Relaxed structures: P42/mnm MgH2(101) on Cmcm Ca3VN3(001)

2 cells of MgH2(101) on 1 of Ca3VN3(001), with [11-1] along [1-10]; the film is strained by −4.0% and −4.9% in the plane and +2.5% along its normal. The learned potential PET-MAD placed the film on the substrate, for up to three pairs of terminations. DFT then relaxed up to 6 Å on each side of the interface, with the rest of the substrate held and the rest of the film rigid, and the same atoms of each slab alone.

The interface (27 Ca, 64 H, 32 Mg, 27 N and 9 V atoms), relaxed in r2SCAN+rVV10:
159
Lattice="6.6825 0 0 -1.2823 6.5583 0 0 0 56" pbc="T T F"
V 4.241 2.006 7.544
Ca -0.473 5.895 7.512
N 2.615 1.21 7.591
Ca 0.593 2.573 7.607
N 4.715 3.75 7.598
Ca 2.987 5.477 7.609
N 5.641 0.854 7.651
Ca 2.461 1.125 10.023
N 0.662 2.843 10.029
Ca 4.768 3.931 10.023
V 1.119 4.583 9.986
N 2.737 5.366 10.029
N -0.28 5.736 9.989
Ca 5.797 0.731 10.051
N 5.67 0.833 12.509
N 2.647 1.195 12.509
V 4.271 1.986 12.509
Ca 0.625 2.636 12.509
N 4.736 3.732 12.509
Ca 2.934 5.439 12.509
Ca -0.419 5.847 12.509
Ca 5.819 0.711 15.032
Ca 2.467 1.12 15.032
N 0.665 2.827 15.032
Ca 4.775 3.923 15.032
V 1.129 4.573 15.032
N 2.754 5.364 15.032
N -0.27 5.725 15.032
N 5.67 0.833 17.555
N 2.647 1.195 17.555
V 4.271 1.986 17.555
Ca 0.625 2.636 17.555
N 4.736 3.732 17.555
Ca 2.934 5.439 17.555
Ca -0.419 5.847 17.555
Ca 5.819 0.711 20.078
Ca 2.467 1.12 20.078
N 0.665 2.827 20.078
Ca 4.775 3.923 20.078
V 1.129 4.573 20.078
N 2.754 5.364 20.078
N -0.27 5.725 20.078
N 5.67 0.833 22.602
N 2.647 1.195 22.602
V 4.271 1.986 22.602
Ca 0.625 2.636 22.602
N 4.736 3.732 22.602
Ca 2.934 5.439 22.602
Ca -0.419 5.847 22.602
Ca 5.794 0.696 25.11
Ca 2.471 1.151 25.125
Ca 4.81 3.909 25.122
V 1.138 4.581 25.119
N 0.662 2.837 25.153
N 2.776 5.336 25.159
N -0.251 5.743 25.18
N 5.595 0.786 27.648
V 4.288 2.004 27.573
Ca 0.573 2.657 27.594
Ca 2.938 5.362 27.616
N 2.644 1.264 27.705
N 4.901 3.732 27.722
Ca -0.45 5.948 27.683
H 0.988 4.682 28.674
H 0.723 1.303 29.512
H 3.043 4.275 29.56
Mg 5.655 0.785 29.921
Mg 2.57 1.286 29.868
Mg 4.768 3.863 29.904
H 4.374 2.073 30.169
H 5.203 5.684 30.256
Mg 1.501 4.439 30.471
H 2.505 6.414 30.458
H -0.158 3.597 30.778
H 2.102 2.615 31.059
H 1.794 0.021 31.705
H 6.023 1.178 31.823
H 4.473 3.691 31.953
H 2.003 4.652 32.19
Mg -0.549 2.952 32.593
Mg -1.127 6.201 32.568
Mg 2.16 6.379 32.65
Mg 2.837 3.103 32.702
H 3.573 1.499 33.339
H 1.158 2.626 33.424
H -0.432 4.669 33.416
H 3.872 5.922 33.377
H 0.703 0.309 34.353
H 5.711 2.326 34.377
H 3.389 3.596 34.45
H 1.747 5.724 34.441
Mg 0.73 2.011 35.18
Mg 4.074 2.012 35.182
Mg 0.092 5.291 35.182
Mg 3.43 5.29 35.18
H 4.693 0.413 35.979
H 2.42 1.704 35.978
H 0.711 3.692 35.979
H 5.12 4.983 35.978
H 0.275 1.305 36.93
H 4.687 2.596 36.929
H 2.975 4.585 36.93
H 0.705 5.875 36.929
Mg 1.961 0.998 37.726
Mg 5.305 0.998 37.728
Mg 1.323 4.277 37.728
Mg 4.661 4.277 37.726
H 3.651 0.69 38.523
H 1.941 2.679 38.525
H -0.332 3.97 38.523
H 4.641 5.958 38.525
H 1.506 0.292 39.476
H 5.918 1.583 39.475
H 4.206 3.571 39.476
H 1.935 4.862 39.475
Mg 2.553 3.264 40.273
Mg 5.891 3.264 40.272
Mg 1.909 6.543 40.272
Mg 5.253 6.543 40.273
H 3.172 1.665 41.07
H 0.899 2.956 41.069
H -0.81 4.944 41.07
H 3.599 6.235 41.069
H 0.466 0.57 42.021
H 5.436 2.558 42.021
H 3.166 3.849 42.021
H 1.454 5.837 42.021
Mg 0.439 2.25 42.818
Mg 3.784 2.251 42.819
Mg -0.198 5.53 42.819
Mg 3.14 5.529 42.818
H 4.449 0.656 43.601
H 2.133 1.906 43.601
H 0.467 3.935 43.601
H 4.833 5.185 43.601
H 0.005 1.577 44.571
H 4.368 2.81 44.57
H 2.705 4.856 44.571
H 0.386 6.089 44.57
Mg 1.681 1.201 45.359
Mg 5.052 1.236 45.36
Mg 1.069 4.515 45.36
Mg 4.381 4.48 45.359
H 3.39 0.828 46.084
H 1.765 2.91 46.081
H -0.593 4.107 46.084
H 4.465 6.189 46.081
H 1.265 0.607 47.184
H 5.561 1.753 47.181
H 3.966 3.886 47.184
H 1.579 5.032 47.181
Mg 6.235 0.04 47.876
Mg 3.073 0.263 47.877
Mg 2.252 3.319 47.876
Mg 5.774 3.542 47.877
H 3.092 1.931 48.719
H 0.619 2.989 48.721
H -0.89 5.21 48.719
H 3.319 6.268 48.721

The slab of Cmcm Ca3VN3(001) alone (27 Ca, 27 N and 9 V atoms), relaxed in r2SCAN+rVV10:
63
Lattice="6.6825 0 0 -1.2823 6.5583 0 0 0 33.6" pbc="T T F"
N 2.615 1.21 6.837
V 4.241 2.006 6.79
N 4.715 3.75 6.844
Ca -0.473 5.895 6.759
N 5.641 0.854 6.897
Ca 0.593 2.573 6.854
Ca 2.987 5.477 6.856
V 1.119 4.583 9.233
N -0.28 5.736 9.236
Ca 5.797 0.731 9.298
Ca 2.461 1.125 9.27
N 0.662 2.843 9.276
Ca 4.768 3.931 9.27
N 2.737 5.366 9.275
N 5.67 0.833 11.755
N 2.647 1.195 11.755
V 4.271 1.986 11.755
Ca 0.625 2.636 11.755
N 4.736 3.732 11.755
Ca 2.934 5.439 11.755
Ca -0.419 5.847 11.755
Ca 5.819 0.711 14.279
Ca 2.467 1.12 14.279
N 0.665 2.827 14.279
Ca 4.775 3.923 14.279
V 1.129 4.573 14.279
N 2.754 5.364 14.279
N -0.27 5.725 14.279
N 5.67 0.833 16.802
N 2.647 1.195 16.802
V 4.271 1.986 16.802
Ca 0.625 2.636 16.802
N 4.736 3.732 16.802
Ca 2.934 5.439 16.802
Ca -0.419 5.847 16.802
Ca 5.819 0.711 19.325
Ca 2.467 1.12 19.325
N 0.665 2.827 19.325
Ca 4.775 3.923 19.325
V 1.129 4.573 19.325
N 2.754 5.364 19.325
N -0.27 5.725 19.325
N 5.67 0.833 21.848
N 2.647 1.195 21.848
V 4.271 1.986 21.848
Ca 0.625 2.636 21.848
N 4.736 3.732 21.848
Ca 2.934 5.439 21.848
Ca -0.419 5.847 21.848
Ca 5.802 0.721 24.339
Ca 2.48 1.131 24.38
N 0.669 2.843 24.351
Ca 4.773 3.906 24.379
V 1.121 4.582 24.442
N 2.743 5.354 24.352
N -0.269 5.727 24.378
N 5.652 0.846 26.734
N 2.619 1.177 26.819
Ca 0.585 2.566 26.806
N 4.755 3.756 26.819
Ca 3.003 5.481 26.807
V 4.249 2.001 26.916
Ca -0.485 5.912 26.889

The strained slab of P42/mnm MgH2(101) alone (64 H and 32 Mg atoms), relaxed in r2SCAN+rVV10:
96
Lattice="6.6825 0 0 -1.2823 6.5583 0 0 0 33.6" pbc="T T F"
H 0.605 1.241 7.075
H 4.817 2.302 7.078
H 3.305 4.52 7.075
H 0.834 5.581 7.078
Mg 2.133 0.685 7.926
Mg 5.659 0.909 7.924
Mg 4.833 3.964 7.926
Mg 1.677 4.188 7.924
H 3.943 0.353 8.622
H 2.35 2.475 8.62
H -0.039 3.632 8.622
H 5.05 5.754 8.62
H 1.818 0.121 9.717
H 6.157 1.327 9.715
H 4.518 3.4 9.717
H 2.175 4.606 9.715
Mg -0.454 3.033 10.443
Mg 2.858 2.996 10.443
Mg -1.124 6.276 10.443
Mg 2.247 6.312 10.443
H 3.54 1.423 11.236
H 1.221 2.667 11.238
H -0.443 4.702 11.236
H 3.922 5.947 11.238
H 0.767 0.296 12.201
H 5.778 2.328 12.202
H 3.467 3.575 12.201
H 1.796 5.607 12.202
Mg 0.786 1.981 12.985
Mg 4.131 1.982 12.986
Mg 0.148 5.261 12.986
Mg 3.486 5.261 12.985
H 4.749 0.383 13.783
H 2.476 1.674 13.782
H 0.767 3.662 13.783
H 5.176 4.953 13.782
H 0.331 1.275 14.734
H 4.743 2.566 14.734
H 3.031 4.555 14.734
H 0.761 5.846 14.734
Mg 2.017 0.968 15.53
Mg 5.361 0.968 15.532
Mg 1.379 4.247 15.532
Mg 4.717 4.247 15.53
H 3.707 0.661 16.328
H 1.998 2.649 16.329
H -0.276 3.94 16.328
H 4.698 5.928 16.329
H 1.562 0.262 17.28
H 5.974 1.553 17.279
H 4.262 3.541 17.28
H 1.992 4.832 17.279
Mg 2.61 3.234 18.078
Mg 5.947 3.234 18.076
Mg 1.965 6.513 18.076
Mg 5.31 6.513 18.078
H 3.228 1.635 18.875
H 0.955 2.926 18.874
H -0.754 4.915 18.875
H 3.655 6.205 18.874
H 0.522 0.54 19.825
H 5.493 2.528 19.826
H 3.222 3.819 19.825
H 1.51 5.807 19.826
Mg 0.496 2.22 20.622
Mg 3.84 2.221 20.623
Mg -0.142 5.5 20.623
Mg 3.196 5.5 20.622
H 4.506 0.626 21.405
H 2.189 1.876 21.406
H 0.523 3.905 21.405
H 4.889 5.155 21.406
H 0.061 1.547 22.375
H 4.424 2.78 22.375
H 2.761 4.826 22.375
H 0.442 6.059 22.375
Mg 1.737 1.171 23.163
Mg 5.108 1.206 23.164
Mg 4.437 4.45 23.163
Mg 1.125 4.485 23.164
H 3.446 0.798 23.888
H 1.821 2.88 23.886
H -0.536 4.077 23.888
H 4.521 6.16 23.886
H 1.322 0.577 24.989
H 5.618 1.723 24.985
H 4.022 3.856 24.989
H 1.635 5.002 24.985
Mg 6.291 0.01 25.68
Mg 3.13 0.233 25.681
Mg 2.308 3.289 25.68
Mg 5.83 3.512 25.681
H 3.148 1.901 26.523
H 0.675 2.959 26.525
H -0.834 5.18 26.523
H 3.375 6.238 26.525
